Relaxed surfaces of Cu3Te2KAu (P4/nmm)

Miller indices refer to the conventional cell with roughly a = 4.0 Å, c = 19.2 Å. A slab's termination, or an adsorbate's site, needn't be the most stable one. Unless it was free, the lattice is the bulk crystal's, which may come from another functional.

A (001) slab (4 Au, 12 Cu, 4 K and 8 Te atoms), relaxed in r2SCAN with the first 14 atoms held:
28
Lattice="5.8128 0 0 0 5.8128 0 0 0 34.2228" pbc="T T F"
Au 1.453 0 13.333
Au 4.36 0 13.348
Au 1.453 2.906 13.348
Au 4.36 2.906 13.333
Cu 0 1.453 15.118
Cu 2.906 1.453 15.118
Cu 0 4.36 15.118
Cu 2.906 4.36 15.118
Te 1.453 0 16.713
Te 4.36 2.906 16.713
K 4.36 0 18.9
K 1.453 2.906 18.9
Te 1.453 0 21.053
Te 4.36 2.906 21.053
K 1.453 0 8.376
Te 4.36 0 9.975
Te 1.453 2.906 9.975
Cu 2.917 1.464 11.567
Cu 5.802 1.464 11.567
Cu 2.917 4.349 11.567
Cu 5.802 4.349 11.567
Cu 2.907 1.454 22.674
Cu 5.812 1.454 22.674
Cu 2.907 4.359 22.674
Cu 5.812 4.359 22.674
Te 4.36 0 24.284
Te 1.453 2.906 24.284
K 4.36 2.906 25.922

A (001) slab (2 Au, 6 Cu, 2 K and 4 Te atoms), relaxed in r2SCAN with the first 5 atoms held:
14
Lattice="4.1102 0 0 0 4.1102 0 0 0 32.0352" pbc="T T F"
Cu 3.083 1.028 12.93
Cu 1.028 3.083 12.93
Te 1.028 1.028 14.525
K 3.083 3.083 16.713
Te 1.028 1.028 18.866
Te 3.083 3.083 7.806
Cu 3.083 1.028 9.361
Cu 1.028 3.083 9.361
Au 1.028 1.028 11.149
Au 3.083 3.083 11.146
Cu 3.083 1.028 20.456
Cu 1.028 3.083 20.456
Te 3.083 3.083 22.117
K 1.028 1.028 23.652
